Relaxed point defects in Si6GeN4 (P21)

Each is one defect in a periodic cell, named by the atoms that it adds and removes. Nearby atoms may have rearranged, and its site needn't be the most stable one. Unless it was free, the lattice is the bulk crystal's, which may come from another functional.

One N vacancy (Ge8N31Si48, net moment 1 μB), relaxed in r2SCAN:
87
Lattice="0 -10.6369 0 -2.1584 15.9554 9.5959 -11.3187 0 -4.9458" pbc="T T T"
N -10.07 -0.699 -4.059
N -9.201 -8.735 -3.881
N -9.232 -3.352 -3.864
Si -10.625 -4.351 -3.421
Si -10.525 0.85 -3.389
Si -9.122 -7.113 -3.202
Si -9.142 -1.791 -3.057
Si -7.09 -6.15 -2.395
Si -7.092 -0.843 -2.373
N -10.637 -4.696 -1.69
N -10.632 0.605 -1.66
N -9.898 3.267 -1.605
N -9.88 -2.054 -1.492
Ge -5.989 -7.936 -1.28
Ge -5.986 -2.619 -1.277
Si -11.11 -0.923 -0.972
Si -11.097 4.402 -1.021
Si -7.463 -4.414 -0.835
Si -7.472 0.918 -0.831
Si -9.68 -3.589 -0.7
Si -9.694 1.75 -0.727
Si -2.705 -6.214 0.541
Si -2.768 -0.868 0.527
Si -4.972 -1.728 0.656
Si -4.932 3.578 0.651
N -11.094 4.654 0.712
Si -1.344 -3.501 0.84
N -11.127 -0.668 0.756
Si -1.289 1.754 0.842
N -10.329 1.988 0.9
N -10.312 7.301 0.919
Ge -6.453 0.052 1.115
Ge -6.425 5.358 1.101
N -2.524 -4.682 1.355
N -2.54 0.649 1.354
Si -11.588 6.186 1.402
N -1.856 -1.986 1.508
Si -11.589 0.858 1.469
N -1.746 3.307 1.506
Si -10.214 3.53 1.724
Si -10.224 8.848 1.749
Si -5.32 -3.496 2.201
Si -5.311 1.822 2.203
Si -8.173 -0.847 2.445
Si -8.153 4.455 2.424
Si -3.262 0.91 2.932
Si -3.268 6.227 2.92
N -11.691 5.898 3.127
Si -1.893 -1.747 3.237
Si -1.87 3.563 3.24
N -11.641 11.195 3.221
N -10.97 3.239 3.284
N -10.951 8.533 3.302
Ge -7.029 2.703 3.535
Ge -7.043 8.02 3.536
N -3.154 4.673 3.724
N -3.152 -0.634 3.752
Si -12.193 4.375 3.807
N -2.339 2.021 3.921
N -2.369 7.35 3.92
Si -8.509 6.21 3.967
Si -12.101 9.677 4.037
Si -8.508 11.556 3.988
Si -10.732 6.999 4.091
Si -10.729 12.369 4.131
Si -3.797 4.424 5.337
Si -3.771 9.732 5.372
Si -6.009 3.572 5.476
Si -5.995 8.883 5.474
Si -2.353 7.084 5.649
Si -2.357 1.762 5.655
Ge -7.5 5.35 5.914
Ge -7.478 10.673 5.915
N -3.597 5.959 6.148
N -3.594 11.273 6.161
N -2.849 3.307 6.304
N -2.793 8.633 6.353
Si -6.401 7.135 7.01
Si -6.39 12.451 7.022
Si -4.343 6.233 7.71
Si -4.335 11.536 7.722
Si -2.971 3.571 8.032
Si -2.911 8.878 8.096
N -4.209 9.991 8.532
N -4.251 15.321 8.521
N -3.43 7.332 8.714
N -3.452 12.675 8.71
